Relaxed point defects in ScInO3 (R-3)

Each is one defect in a periodic cell, named by the atoms that it adds and removes. Nearby atoms may have rearranged, and its site needn't be the most stable one. Unless it was free, the lattice is the bulk crystal's, which may come from another functional.

One O vacancy (In12O35Sc12, charge +2), loosely relaxed in r2SCAN:
59
Lattice="-2.7092 7.8207 -4.8025 -5.4183 6.2565 4.8025 5.4183 6.2565 4.8025" pbc="T T T"
O -3.815 9.354 -3.593
Sc -2.709 7.838 -2.726
O -1.904 6.415 -1.262
O -1.857 9.246 -1.28
O 0.744 11.095 -1.296
O -4.658 11.077 -1.216
In -2.729 10.954 -0.352
In -0.001 6.224 -0.331
In -0.194 3.107 0.218
In -2.698 7.829 0.331
In -5.432 12.519 0.375
In -0.016 12.474 0.413
O -0.813 4.821 1.224
O -3.768 6.228 1.244
O 1.65 6.216 1.242
O -0.778 7.653 1.23
O -3.538 9.567 1.229
O 1.831 9.577 1.186
O -6.515 10.925 1.224
O -1.111 10.882 1.241
O -3.503 12.375 1.243
O 1.936 12.376 1.198
O -0.849 14.248 1.208
O -6.243 14.39 1.206
O -3.903 15.676 1.256
Sc -5.411 9.409 2.035
Sc -2.708 4.662 2.105
Sc -0.002 9.367 2.112
Sc -2.694 14.079 2.081
Sc 2.832 4.885 2.236
Sc 0.021 6.228 2.689
Sc -2.707 10.964 2.718
Sc 2.686 10.965 2.676
Sc -0.005 15.638 2.724
Sc -5.346 15.515 2.842
O 1.131 4.693 3.539
O 3.738 9.374 3.491
O -1.82 5.997 3.574
O 3.6 6.111 3.598
O 0.71 7.942 3.601
O -4.595 8.008 3.637
O 0.834 10.757 3.575
O -1.916 12.68 3.559
O -4.298 14.047 3.597
O 1.115 14.116 3.558
O -1.894 15.47 3.555
O -1.66 9.443 3.653
O -4.566 10.716 3.653
In -2.625 7.728 4.344
In 2.634 7.812 4.448
In 0.018 12.52 4.433
In -2.717 17.222 4.419
In -0.01 9.411 5.185
In -2.679 14.09 5.165
O 1.927 9.229 6.029
O -0.738 13.943 6.023
O -0.818 11.169 6.051
Sc 0.082 12.56 7.502
O 1.107 11.015 8.392

One Sc vacancy (In12O36Sc11, charge -3), loosely relaxed in r2SCAN:
59
Lattice="-2.7092 7.8207 -4.8025 -5.4183 6.2565 4.8025 5.4183 6.2565 4.8025" pbc="T T T"
Sc -0.149 9.287 -2.148
O 0.745 11.058 -1.291
O -4.645 11.107 -1.215
O -1.888 6.274 -1.065
O -1.794 9.324 -1.063
In 0.023 6.235 -0.33
In -2.716 10.999 -0.325
In -2.71 7.828 0.158
In -0.011 3.082 0.354
In -5.468 12.519 0.359
In 0.046 12.545 0.376
O 1.906 12.197 1.129
O -6.101 14.29 1.149
O -1.21 1.639 1.156
O 1.629 6.203 1.226
O -0.787 7.682 1.248
O 1.853 9.496 1.217
O -6.492 10.88 1.193
O -3.496 12.375 1.239
O -0.87 14.263 1.212
O -3.746 15.63 1.215
O -0.789 4.846 1.279
O -3.796 6.239 1.256
O -3.536 9.56 1.252
O -1.084 10.966 1.287
Sc -2.698 4.694 2.076
Sc 2.708 4.654 2.124
Sc -5.428 9.376 2.086
Sc 0.007 9.396 2.069
Sc -2.715 14.111 2.103
Sc 2.709 11.106 2.64
Sc 0.003 6.268 2.695
Sc -2.713 10.937 2.699
Sc 0.14 15.583 2.655
O -1.84 6.065 3.545
O 3.797 9.462 3.514
O 1.104 4.771 3.605
O 3.54 6.081 3.557
O -4.628 7.966 3.556
O 0.788 7.975 3.563
O -1.617 9.419 3.583
O -4.561 10.747 3.586
O 0.837 10.772 3.574
O -1.956 12.641 3.598
O -4.334 14.103 3.576
O -1.854 15.449 3.561
O 0.948 14.144 3.741
In -2.692 7.801 4.441
In 2.724 7.868 4.426
In -2.743 17.17 4.403
In -0.014 12.497 4.478
In 0.005 9.399 5.146
In -2.702 14.067 5.147
O -3.49 9.256 6.005
O 1.897 9.288 6.02
O -0.854 11.134 6.032
O -0.816 13.908 6.09
Sc 0.011 12.513 7.54
O 1.091 10.963 8.34

One Sc vacancy (In12O36Sc11, charge -2, atomic moments summing to 0.8 μB), loosely relaxed in r2SCAN:
59
Lattice="-2.7092 7.8207 -4.8025 -5.4183 6.2565 4.8025 5.4183 6.2565 4.8025" pbc="T T T"
Sc -0.129 9.311 -2.129
O 0.754 11.069 -1.273
O -4.649 11.098 -1.221
O -1.894 6.271 -1.066
O -1.794 9.313 -1.077
In 0.024 6.247 -0.335
In -2.722 10.989 -0.332
In -2.714 7.823 0.169
In 0.006 3.106 0.345
In -5.452 12.502 0.352
In 0.012 12.541 0.358
O 1.9 12.216 1.149
O -1.218 1.66 1.163
O 1.631 6.213 1.227
O -0.789 7.683 1.241
O 1.854 9.546 1.208
O -6.504 10.882 1.199
O -3.494 12.372 1.235
O -6.089 14.28 1.161
O -0.865 14.266 1.209
O -3.761 15.625 1.216
O -0.791 4.848 1.273
O -3.797 6.235 1.258
O -3.535 9.558 1.252
O -1.085 10.965 1.276
Sc -2.694 4.696 2.076
Sc 2.711 4.663 2.115
Sc -5.421 9.373 2.082
Sc -0.005 9.397 2.068
Sc -2.718 14.098 2.1
Sc -0.002 6.269 2.69
Sc -2.714 10.94 2.698
Sc 2.731 11.07 2.684
Sc 0.108 15.575 2.686
O -1.845 6.063 3.549
O 3.801 9.446 3.529
O 1.097 4.764 3.591
O 3.548 6.073 3.569
O -4.633 7.963 3.571
O 0.781 7.979 3.554
O -1.614 9.424 3.582
O -4.565 10.754 3.579
O 0.84 10.769 3.573
O -1.956 12.646 3.595
O -4.328 14.113 3.578
O -1.856 15.445 3.556
O 0.949 14.144 3.738
In -2.69 7.807 4.428
In 2.71 7.85 4.408
In -2.725 17.171 4.39
In -0.015 12.495 4.478
In 0.007 9.395 5.141
In -2.705 14.077 5.149
O -3.484 9.251 6.009
O 1.916 9.265 6.013
O -0.846 11.127 6.034
O -0.821 13.91 6.091
Sc 0.013 12.513 7.532
O 1.094 10.964 8.349

One In vacancy (In11O36Sc12, charge -3), loosely relaxed in r2SCAN:
59
Lattice="-2.7092 7.8207 -4.8025 -5.4183 6.2565 4.8025 5.4183 6.2565 4.8025" pbc="T T T"
O -3.798 9.365 -3.589
Sc -2.711 7.819 -2.511
O -1.89 6.304 -1.385
O -1.807 9.29 -1.381
O -4.636 11.1 -1.212
O 0.784 11.077 -1.231
O -1.631 12.496 -1.21
In -0.137 6.336 -0.302
In -2.71 10.805 -0.307
In 0.009 3.14 0.361
In -5.404 12.496 0.373
In -0.017 12.516 0.367
O -0.836 4.861 1.25
O 1.655 6.179 1.236
O 1.858 9.534 1.205
O -6.51 10.87 1.187
O -1.088 10.922 1.241
O -3.467 12.431 1.234
O 1.914 12.36 1.214
O -6.245 14.257 1.2
O -0.871 14.286 1.182
O -3.771 15.614 1.201
O -3.908 6.089 1.288
O -0.614 7.642 1.3
O -3.613 9.747 1.311
Sc 2.698 4.674 2.116
Sc -2.723 4.753 2.085
Sc -0.046 9.34 2.072
Sc -5.366 9.387 2.084
Sc -2.693 14.089 2.104
Sc 0.018 6.267 2.71
Sc 2.7 10.924 2.677
Sc -2.748 10.971 2.726
Sc -5.409 15.633 2.661
Sc 0.001 15.678 2.685
O 0.99 14.139 3.427
O -1.852 6.069 3.59
O 3.534 6.064 3.58
O -4.652 7.967 3.584
O 0.795 7.974 3.606
O -1.625 9.431 3.581
O 3.799 9.423 3.578
O -4.611 10.827 3.63
O 0.839 10.777 3.573
O -1.87 12.686 3.579
O -4.326 14.105 3.567
O -1.878 15.48 3.566
In -2.707 7.809 4.409
In 2.731 7.829 4.452
In 0.131 12.592 4.478
In -2.72 17.207 4.463
In 0.003 9.428 5.139
In -2.711 14.041 5.145
O -3.447 9.252 5.973
O 1.929 9.268 6.021
O -0.892 11.121 6.032
O -0.792 13.941 6.042
Sc 0.019 12.494 7.492
O 1.092 10.976 8.41

One In vacancy (In11O36Sc12, charge -2, atomic moments summing to 0.8 μB), loosely relaxed in r2SCAN:
59
Lattice="-2.7092 7.8207 -4.8025 -5.4183 6.2565 4.8025 5.4183 6.2565 4.8025" pbc="T T T"
O -3.8 9.365 -3.591
Sc -2.71 7.82 -2.517
O -1.892 6.307 -1.381
O -1.804 9.287 -1.378
O -4.632 11.1 -1.209
O 0.783 11.087 -1.238
In -0.129 6.315 -0.327
In -2.695 10.816 -0.331
In 0.012 3.137 0.368
In -5.417 12.495 0.372
In -0.01 12.521 0.369
O -0.83 4.868 1.249
O 1.631 6.202 1.237
O 1.85 9.541 1.205
O -6.512 10.865 1.187
O -1.095 10.925 1.243
O -3.476 12.39 1.241
O 1.916 12.362 1.213
O -6.246 14.256 1.2
O -0.874 14.283 1.186
O -3.77 15.604 1.198
O -3.9 6.101 1.283
O -0.62 7.644 1.287
O -3.608 9.739 1.299
Sc -2.709 4.737 2.089
Sc 2.702 4.682 2.112
Sc -5.405 9.377 2.098
Sc -0.034 9.374 2.082
Sc -2.698 14.083 2.103
Sc 0.021 6.248 2.734
Sc 2.697 10.931 2.679
Sc -5.404 15.635 2.662
Sc -0.004 15.678 2.683
Sc -2.726 10.98 2.757
O 0.993 14.142 3.437
O 1.087 4.682 3.593
O -1.854 6.071 3.584
O 3.532 6.07 3.575
O -4.643 7.97 3.572
O 0.793 7.973 3.596
O -1.623 9.418 3.57
O 3.8 9.424 3.578
O -4.602 10.813 3.619
O 0.833 10.777 3.576
O -1.876 12.684 3.587
O -4.326 14.1 3.57
O -1.884 15.475 3.561
In -2.708 7.807 4.422
In 2.728 7.829 4.454
In 0.122 12.593 4.474
In -2.722 17.209 4.455
In 0.005 9.417 5.144
In -2.712 14.054 5.145
O -3.442 9.26 5.973
O 1.931 9.27 6.022
O -0.873 11.127 6.029
O -0.796 13.936 6.045
Sc 0.008 12.497 7.513
O 1.092 10.978 8.402

One interstitial O atom (In12O37Sc12, charge -2), relaxed in r2SCAN:
61
Lattice="-2.7092 7.8207 -4.8025 -5.4183 6.2565 4.8025 5.4183 6.2565 4.8025" pbc="T T T"
O -3.991 9.516 -3.355
Sc -2.652 7.946 -2.876
O -1.867 9.214 -1.263
O -1.961 6.408 -1.185
O -4.668 11.117 -1.2
O 0.769 11.12 -1.187
In -0.038 6.254 -0.358
In -2.683 10.98 -0.433
In -0.012 3.072 0.391
In -5.381 12.492 0.366
In 0.002 12.542 0.388
In -2.812 7.833 0.452
O -3.561 9.769 1.035
O -3.8 6.053 1.129
O -0.837 4.854 1.241
O 1.588 6.212 1.239
O -0.819 7.688 1.248
O -6.528 10.928 1.233
O -1.061 10.912 1.23
O -3.437 12.41 1.239
O -3.81 15.604 1.243
O 1.863 9.586 1.263
O 1.932 12.394 1.259
O -0.869 14.249 1.288
O -6.015 14.092 1.52
Sc -5.37 9.395 2.033
Sc -2.732 4.646 2.09
Sc 2.736 4.729 2.127
Sc 0 9.391 2.125
Sc -2.736 14.081 2.14
Sc -0.031 6.273 2.71
O -4.028 8.046 2.72
Sc -2.713 10.929 2.674
Sc 2.724 10.99 2.74
Sc -5.394 15.627 2.753
Sc -0.034 15.626 2.823
O 1.093 4.771 3.592
O -1.863 6.058 3.596
O 3.507 6.106 3.601
O 0.779 7.957 3.587
O -1.617 9.433 3.595
O 3.856 9.382 3.578
O -4.58 10.735 3.592
O 0.839 10.753 3.569
O -1.947 12.632 3.596
O 1.057 14.103 3.636
O -1.924 15.469 3.635
O -4.301 14.127 3.684
In -2.82 7.78 4.458
In 2.698 7.836 4.526
In -0.021 12.481 4.496
In -2.723 17.238 4.481
O -4.978 7.189 4.757
In -0.057 9.392 5.173
In -2.726 14.077 5.211
O -3.476 9.247 6.066
O 1.844 9.225 6.053
O -0.858 11.137 6.066
O -0.81 13.932 6.058
Sc 0.112 12.644 7.67
O 1.115 10.952 8.38

One interstitial O atom (In12O37Sc12, charge -1, atomic moments summing to 0.9 μB), relaxed in r2SCAN:
61
Lattice="-2.7092 7.8207 -4.8025 -5.4183 6.2565 4.8025 5.4183 6.2565 4.8025" pbc="T T T"
O -3.936 9.466 -3.376
Sc -2.672 7.908 -2.809
O -1.939 6.419 -1.223
O -1.867 9.205 -1.235
O -4.66 11.104 -1.189
O 0.769 11.112 -1.187
In -2.699 10.958 -0.377
In -0.022 6.257 -0.349
In -0.024 3.131 0.416
In -2.756 7.814 0.377
In -5.391 12.5 0.368
In -0.008 12.529 0.384
O -3.796 6.108 1.139
O -3.566 9.659 1.116
O -0.852 4.884 1.245
O 1.596 6.208 1.24
O -0.804 7.684 1.247
O -6.529 10.932 1.232
O -1.078 10.906 1.244
O 1.935 12.402 1.242
O 1.864 9.586 1.257
O -3.462 12.37 1.257
O -0.863 14.25 1.274
O -3.788 15.615 1.27
O -6.084 14.162 1.426
Sc -2.73 4.671 2.108
Sc 2.724 4.712 2.123
Sc -5.419 9.421 2.052
Sc 0 9.383 2.127
Sc -2.723 14.065 2.136
Sc -0.016 6.269 2.727
Sc -2.709 10.918 2.712
Sc 2.706 10.983 2.733
Sc -5.396 15.635 2.767
Sc -0.031 15.632 2.798
O -4.071 8.029 2.876
O 1.081 4.741 3.592
O -1.857 6.062 3.613
O 3.499 6.084 3.585
O 0.787 7.96 3.594
O -1.602 9.429 3.615
O 3.837 9.409 3.582
O -4.587 10.735 3.603
O 0.841 10.761 3.574
O -1.949 12.632 3.602
O 1.08 14.094 3.594
O -1.911 15.457 3.63
O -4.31 14.118 3.654
In -2.736 7.792 4.516
In 2.718 7.829 4.509
In -0.016 12.494 4.47
In -2.72 17.229 4.469
O -5.059 7.339 4.567
In -0.016 9.395 5.181
In -2.727 14.078 5.205
O -0.797 13.945 6.049
O -3.483 9.237 6.066
O 1.89 9.233 6.056
O -0.849 11.139 6.062
Sc 0.053 12.584 7.581
O 1.106 10.967 8.38

One interstitial Sc atom (In12O36Sc13, charge +3), loosely relaxed in r2SCAN:
61
Lattice="-2.7092 7.8207 -4.8025 -5.4183 6.2565 4.8025 5.4183 6.2565 4.8025" pbc="T T T"
O -3.667 9.258 -3.582
Sc -2.658 7.855 -2.178
O -4.649 11.12 -1.216
O 0.805 11.149 -1.213
O -1.936 6.358 -1.077
O -1.765 9.238 -1.041
In 0.036 6.278 -0.301
In -2.709 10.985 -0.311
In -0.011 3.205 0.397
In -5.356 12.525 0.393
In -0.027 12.493 0.381
In -2.686 7.851 0.63
O -3.786 6.148 1.112
O 1.898 9.624 1.212
O -6.513 10.963 1.226
O -3.464 12.386 1.236
O 1.99 12.562 1.24
O -6.408 14.25 1.227
O -0.787 14.282 1.222
O -3.822 15.63 1.23
O -0.826 4.901 1.294
O 1.645 6.257 1.272
O -0.736 7.667 1.285
O -3.562 9.606 1.298
O -1.092 10.944 1.277
Sc -2.674 4.705 2.122
Sc 2.675 4.685 2.087
Sc -5.438 9.442 2.103
Sc 0.022 9.408 2.08
Sc -2.698 14.104 2.068
Sc 2.748 10.94 2.724
Sc -2.712 10.974 2.748
Sc -5.367 15.696 2.737
Sc -0.019 15.679 2.707
Sc 0.007 6.279 2.761
O 0.873 10.776 3.529
O -1.956 12.715 3.544
O -1.866 15.483 3.533
O 1.133 4.753 3.596
O -1.904 6.099 3.609
O 3.719 6.128 3.6
O -4.677 7.821 3.586
O 0.776 7.995 3.595
O -1.597 9.44 3.551
O 3.822 9.417 3.6
O -4.59 10.757 3.614
O -4.338 14.125 3.556
O 1.093 14.234 3.716
In -0.004 12.529 4.195
In -2.661 7.891 4.446
In 2.671 7.852 4.437
In -2.684 17.176 4.434
Sc -5.401 6.28 4.813
In 0.02 9.398 5.139
In -2.729 14.104 5.127
O -0.926 11.145 5.868
O -0.757 14.025 5.904
O -3.499 9.232 6.038
O 1.959 9.261 6.043
Sc -0.037 12.53 7.004
O 0.977 11.121 8.407

One interstitial Sc atom (In12O36Sc13, charge +2, atomic moments summing to 1 μB), loosely relaxed in r2SCAN:
61
Lattice="-2.7092 7.8207 -4.8025 -5.4183 6.2565 4.8025 5.4183 6.2565 4.8025" pbc="T T T"
O -3.717 9.313 -3.585
Sc -2.67 7.852 -2.288
O -4.638 11.115 -1.216
O 0.801 11.138 -1.217
O -1.935 6.365 -1.101
O -1.773 9.234 -1.07
In 0.026 6.289 -0.312
In -2.705 10.973 -0.319
Sc 0.009 0.024 0.012
In -0.003 3.211 0.386
In -5.358 12.518 0.386
In -0.036 12.496 0.374
In -2.692 7.849 0.554
O -3.778 6.16 1.13
O 1.894 9.603 1.219
O -6.508 10.954 1.232
O -3.46 12.387 1.234
O 1.963 12.49 1.23
O -6.337 14.262 1.22
O -0.799 14.281 1.226
O -3.805 15.635 1.233
O -0.829 4.906 1.283
O 1.636 6.252 1.263
O -0.748 7.676 1.278
O -3.554 9.602 1.289
O -1.092 10.936 1.269
Sc -2.682 4.707 2.121
Sc 2.688 4.697 2.097
Sc -5.431 9.429 2.11
Sc 0.02 9.408 2.087
Sc -2.696 14.105 2.079
Sc 0.005 6.278 2.75
Sc -2.709 10.974 2.743
Sc 2.741 10.953 2.719
Sc -5.379 15.685 2.726
Sc -0.008 15.675 2.706
O 0.864 10.781 3.539
O -1.862 15.478 3.544
O 1.115 4.747 3.592
O -1.89 6.099 3.602
O 3.645 6.118 3.606
O -4.655 7.892 3.597
O 0.769 7.995 3.595
O -1.598 9.445 3.559
O 3.816 9.427 3.595
O -4.584 10.779 3.609
O -1.942 12.707 3.55
O -4.327 14.131 3.563
O 1.088 14.222 3.698
In 0.002 12.534 4.274
In 2.668 7.862 4.443
In -2.691 17.17 4.441
In -2.655 7.885 4.452
In 0.015 9.409 5.146
In -2.715 14.094 5.138
O -0.916 11.147 5.897
O -0.755 14.017 5.928
O -3.493 9.244 6.041
O 1.947 9.267 6.044
Sc -0.021 12.529 7.115
O 1.026 11.068 8.412

One interstitial In atom (In13O36Sc12, charge +3), loosely relaxed in r2SCAN:
61
Lattice="-2.7092 7.8207 -4.8025 -5.4183 6.2565 4.8025 5.4183 6.2565 4.8025" pbc="T T T"
O -3.68 9.302 -3.562
Sc -2.655 7.852 -2.169
O -4.644 11.12 -1.217
O 0.805 11.153 -1.216
O -1.946 6.356 -1.071
O -1.758 9.228 -1.038
In 0.03 6.291 -0.307
In -2.709 10.973 -0.316
In 0.014 0.025 0.012
In -0.003 3.222 0.383
In -5.346 12.512 0.385
In -0.046 12.492 0.374
In -2.692 7.849 0.636
O -3.793 6.146 1.11
O 1.901 9.608 1.22
O -6.515 10.965 1.23
O -3.454 12.389 1.229
O -6.362 14.238 1.248
O -0.785 14.284 1.226
O -3.814 15.639 1.235
O -0.831 4.908 1.284
O 1.638 6.252 1.266
O -0.74 7.67 1.286
O -3.565 9.61 1.292
O -1.094 10.936 1.273
O 1.956 12.527 1.258
Sc -2.675 4.705 2.115
Sc 2.669 4.684 2.084
Sc -5.437 9.443 2.099
Sc 0.021 9.407 2.084
Sc -2.697 14.106 2.071
Sc 2.747 10.934 2.727
Sc -2.712 10.977 2.743
Sc -5.364 15.693 2.739
Sc -0.019 15.681 2.714
Sc 0.005 6.276 2.756
O 0.875 10.771 3.536
O -1.95 12.713 3.541
O -1.864 15.477 3.54
O 1.123 4.742 3.589
O -1.907 6.098 3.602
O 3.673 6.142 3.581
O -4.645 7.857 3.569
O 0.763 7.992 3.598
O -1.596 9.448 3.553
O 3.824 9.414 3.598
O -4.594 10.774 3.604
O -4.331 14.13 3.559
O 1.097 14.238 3.718
In 0.003 12.532 4.188
In 2.656 7.865 4.444
In -2.692 17.161 4.445
In -2.643 7.891 4.45
In 0.016 9.408 5.143
In -2.725 14.092 5.13
O -0.934 11.154 5.864
O -0.751 14.025 5.899
O -3.499 9.229 6.038
O 1.95 9.263 6.044
Sc -0.046 12.531 6.997
O 0.99 11.078 8.391

One interstitial In atom (In13O36Sc12, charge +1), loosely relaxed in r2SCAN:
61
Lattice="-2.7092 7.8207 -4.8025 -5.4183 6.2565 4.8025 5.4183 6.2565 4.8025" pbc="T T T"
O -3.683 9.425 -3.536
Sc -2.638 7.729 -2.71
In -2.727 10.887 -2.195
O -1.69 8.897 -1.269
O -4.943 11.065 -1.272
O -1.95 6.268 -1.217
O 0.734 11.109 -1.236
In -0.024 6.322 -0.38
In -0.039 3.1 -0.039
In -2.621 11.033 0.21
In -2.706 7.803 0.328
In -5.442 12.498 0.298
In 0.056 12.547 0.349
O 1.597 6.216 1.149
O -6.239 14.257 1.148
O -3.796 6.212 1.175
O -0.788 7.664 1.228
O 1.808 9.573 1.183
O -6.543 10.899 1.157
O 1.951 12.336 1.213
O -0.832 14.263 1.225
O -3.805 15.593 1.208
O -0.804 4.694 1.272
O -3.444 9.494 1.415
O -1.006 11.073 1.529
O -3.624 12.382 1.451
Sc -5.414 9.397 1.903
Sc -2.787 4.663 2.066
Sc 2.728 4.774 2.117
Sc -0.002 9.385 2.126
Sc -2.71 14.08 2.112
Sc 0.009 6.31 2.686
Sc 2.686 10.894 2.66
Sc -5.352 15.602 2.692
Sc -0.077 15.601 2.698
Sc -2.713 10.968 3.004
O 3.76 9.297 3.398
O -1.849 6.018 3.543
O -4.56 7.971 3.45
O -4.669 10.833 3.497
O -1.92 15.465 3.546
O 1.261 5.05 3.586
O 3.652 6.134 3.587
O 0.735 8 3.555
O 0.864 10.734 3.597
O -1.921 12.707 3.63
O -4.295 14.131 3.58
O 1.122 14.135 3.552
O -1.631 9.411 3.677
In -2.688 7.751 4.42
In 2.644 7.783 4.408
In 0.041 12.508 4.391
In -2.726 17.225 4.391
In -0.005 9.394 5.185
In -2.715 14.105 5.171
O 1.95 9.199 5.946
O -0.747 13.953 5.935
O -0.853 11.156 5.999
O -3.642 9.291 6.067
Sc 0.015 12.544 7.438
O 1.026 11.03 8.326

One interstitial In atom (In13O36Sc12, charge +2, atomic moments summing to 0.9 μB), loosely relaxed in r2SCAN:
61
Lattice="-2.7092 7.8207 -4.8025 -5.4183 6.2565 4.8025 5.4183 6.2565 4.8025" pbc="T T T"
Sc -2.667 7.744 -2.711
In -2.716 10.93 -2.271
O -1.928 6.35 -1.236
O -1.789 9.114 -1.237
O -4.736 11.052 -1.237
O 0.74 11.111 -1.239
In -0.004 6.301 -0.361
In -0.032 3.096 -0.108
In -2.651 10.998 0.189
In -2.708 7.786 0.336
In -5.442 12.522 0.326
In 0.045 12.533 0.354
O -6.535 10.908 1.143
O -0.98 1.614 1.232
O -0.812 4.708 1.234
O -3.806 6.195 1.178
O 1.598 6.214 1.203
O -0.787 7.659 1.232
O 1.818 9.586 1.191
O 1.956 12.359 1.207
O -6.25 14.277 1.193
O -0.828 14.26 1.222
O -3.811 15.6 1.234
O -3.449 9.489 1.384
O -3.597 12.381 1.415
O -1.025 11.044 1.484
Sc -5.422 9.387 1.867
Sc -2.785 4.692 2.072
Sc 2.749 4.752 2.101
Sc 0.006 9.387 2.135
Sc -2.706 14.075 2.123
Sc -0.003 6.326 2.7
Sc 2.693 10.922 2.658
Sc -5.345 15.604 2.71
Sc -0.072 15.597 2.705
Sc -2.703 10.958 2.99
O -4.559 7.955 3.434
O 3.759 9.308 3.379
O -4.668 10.833 3.471
O 1.126 4.842 3.588
O -1.857 6.028 3.552
O 3.58 6.104 3.573
O 0.749 7.977 3.578
O 0.876 10.734 3.599
O -1.938 12.696 3.639
O -4.306 14.136 3.601
O 1.115 14.128 3.55
O -1.893 15.463 3.562
O -1.615 9.409 3.675
In -2.689 7.768 4.433
In 2.667 7.806 4.43
In 0.027 12.499 4.392
In -2.729 17.216 4.398
In 0.006 9.385 5.194
In -2.719 14.1 5.19
O -0.752 13.925 5.947
O 1.955 9.207 5.996
O -3.641 9.296 6.035
O -0.849 11.141 6.012
Sc 0.002 12.526 7.453
O 1.068 10.999 8.33

O in place of one Sc atom (In12O37Sc11, charge +1, atomic moments summing to 1.7 μB), loosely relaxed in r2SCAN:
60
Lattice="-2.7092 7.8207 -4.8025 -5.4183 6.2565 4.8025 5.4183 6.2565 4.8025" pbc="T T T"
O -3.355 9.125 -3.531
O -2.505 8.119 -3.081
Sc -0.039 9.448 -2.062
O -4.633 11.046 -1.27
O 0.779 11.108 -1.243
O -1.899 6.276 -1.076
O -1.745 9.284 -1.036
In 0.02 6.307 -0.332
In -2.731 10.971 -0.339
In -2.735 7.802 0.201
In 0.083 3.214 0.281
In -5.448 12.438 0.303
In -0.057 12.533 0.333
O 1.606 6.243 1.238
O -3.546 9.575 1.238
O 1.862 9.583 1.222
O -6.523 10.901 1.23
O 1.817 12.111 1.244
O -3.545 12.404 1.211
O -0.803 14.295 1.209
O -6.598 14.375 1.199
O -3.883 15.566 1.184
O -0.823 4.823 1.283
O -3.809 6.205 1.268
O -0.816 7.666 1.273
O -1.112 10.969 1.253
Sc -5.402 9.36 2.049
Sc -2.719 4.658 2.058
Sc 2.709 4.72 2.097
Sc -0.034 9.404 2.079
Sc -2.731 14.087 2.081
Sc -0.057 6.249 2.701
Sc -2.734 10.972 2.689
Sc 2.758 10.977 2.808
Sc 0.031 15.53 2.755
O -4.341 14.152 3.538
O 1.083 4.753 3.574
O -1.928 6.051 3.642
O 3.568 6.072 3.627
O -4.61 7.99 3.566
O 0.701 7.962 3.571
O 3.839 9.364 3.641
O -1.599 9.5 3.575
O 0.86 10.73 3.618
O -4.59 10.805 3.552
O -1.964 12.677 3.573
O -1.863 15.444 3.551
O 0.958 14.119 3.732
In 2.621 7.805 4.335
In -2.667 7.902 4.338
In -2.706 17.157 4.412
In -0.028 12.463 4.472
In -2.708 14.073 5.143
In 0.014 9.372 5.176
O 2.024 9.166 5.984
O -3.463 9.258 6.016
O -0.827 11.1 6.062
O -0.836 13.903 6.101
Sc 0.03 12.519 7.52
O 1.088 10.954 8.402

O in place of one Sc atom (In12O37Sc11, charge -1), loosely relaxed in r2SCAN:
60
Lattice="-2.7092 7.8207 -4.8025 -5.4183 6.2565 4.8025 5.4183 6.2565 4.8025" pbc="T T T"
O -2.773 8.009 -3.672
O -3.577 9.188 -3.56
Sc -0.132 9.372 -2.083
O 0.736 11.089 -1.26
O -4.651 11.077 -1.238
O -1.907 6.273 -1.051
O -1.789 9.321 -1.049
In 0.009 6.284 -0.328
In -2.736 10.992 -0.325
In -2.728 7.829 0.178
In 0.036 3.177 0.283
In -5.478 12.514 0.349
In -0.02 12.537 0.368
O -6.266 14.346 1.144
O 1.608 6.217 1.233
O 1.846 9.542 1.228
O -6.524 10.906 1.215
O 1.853 12.248 1.179
O -3.533 12.406 1.228
O -0.825 14.309 1.22
O -3.806 15.61 1.212
O -0.807 4.814 1.291
O -3.81 6.237 1.281
O -0.809 7.676 1.267
O -3.55 9.573 1.254
O -1.111 10.979 1.295
Sc -2.713 4.689 2.079
Sc 2.705 4.686 2.117
Sc -5.423 9.378 2.056
Sc -0.022 9.408 2.081
Sc -2.732 14.105 2.104
Sc -0.031 6.261 2.702
Sc -2.724 10.961 2.703
Sc 2.709 11.079 2.708
Sc 0.04 15.559 2.764
O 1.087 4.776 3.609
O -1.884 6.06 3.586
O 3.535 6.089 3.583
O -4.627 8.004 3.563
O 0.736 7.972 3.572
O 3.805 9.424 3.588
O -1.612 9.467 3.598
O -4.59 10.798 3.556
O 0.844 10.757 3.608
O -1.968 12.671 3.596
O -4.345 14.138 3.561
O -1.871 15.47 3.566
O 0.919 14.145 3.768
In 2.668 7.832 4.367
In -2.681 7.857 4.407
In -2.761 17.188 4.436
In -0.033 12.479 4.503
In 0.029 9.382 5.173
In -2.721 14.082 5.161
O 2.029 9.199 5.989
O -3.501 9.268 6.013
O -0.83 11.106 6.07
O -0.842 13.905 6.112
Sc 0.018 12.524 7.568
O 1.087 10.943 8.356

O in place of one Sc atom (In12O37Sc11, charge -3), loosely relaxed in r2SCAN:
60
Lattice="-2.7092 7.8207 -4.8025 -5.4183 6.2565 4.8025 5.4183 6.2565 4.8025" pbc="T T T"
O -3.619 8.406 -2.996
Sc -0.138 9.277 -2.153
O 0.754 11.042 -1.289
O -4.595 11.077 -1.226
O -1.933 6.274 -1.06
O -1.718 9.306 -0.986
In -0.001 6.274 -0.354
In -2.673 10.99 -0.315
In 0.103 3.199 0.233
In -2.714 7.821 0.196
In -5.439 12.483 0.355
In 0.088 12.573 0.416
O -1.216 1.823 1.054
O 1.918 12.084 1.139
O -6.061 14.262 1.144
O -0.787 4.838 1.246
O 1.626 6.157 1.211
O 1.866 9.43 1.243
O -6.469 10.837 1.178
O -3.467 12.373 1.232
O -0.875 14.295 1.179
O -3.734 15.619 1.218
O -3.784 6.205 1.306
O -0.785 7.664 1.251
O -3.468 9.574 1.297
O -1.053 10.993 1.308
Sc -5.392 9.31 1.984
Sc -2.684 4.639 2.078
Sc 0.01 9.392 2.057
Sc -2.702 14.105 2.095
Sc 2.729 4.643 2.154
Sc 2.739 11.056 2.646
Sc 0.005 6.234 2.674
Sc -2.688 10.944 2.704
Sc 0.173 15.516 2.689
O -1.823 6.029 3.538
O -4.582 7.971 3.549
O 0.752 7.959 3.543
O 3.845 9.443 3.51
O -4.573 10.805 3.517
O 1.128 4.769 3.606
O 3.561 6.07 3.611
O -1.607 9.419 3.596
O 0.853 10.759 3.585
O -1.92 12.635 3.602
O -4.321 14.099 3.568
O -1.852 15.411 3.567
O 0.787 14.269 4.124
In 2.68 7.874 4.337
In -2.649 7.768 4.436
In -2.739 17.119 4.399
In -0.007 12.45 4.537
In -2.694 14.022 5.143
In 0.01 9.381 5.154
O -3.468 9.25 6.004
O 1.917 9.267 5.981
O -0.832 11.101 6.07
O -0.892 13.829 6.211
Sc 0.039 12.489 7.586
O 1.111 10.913 8.356
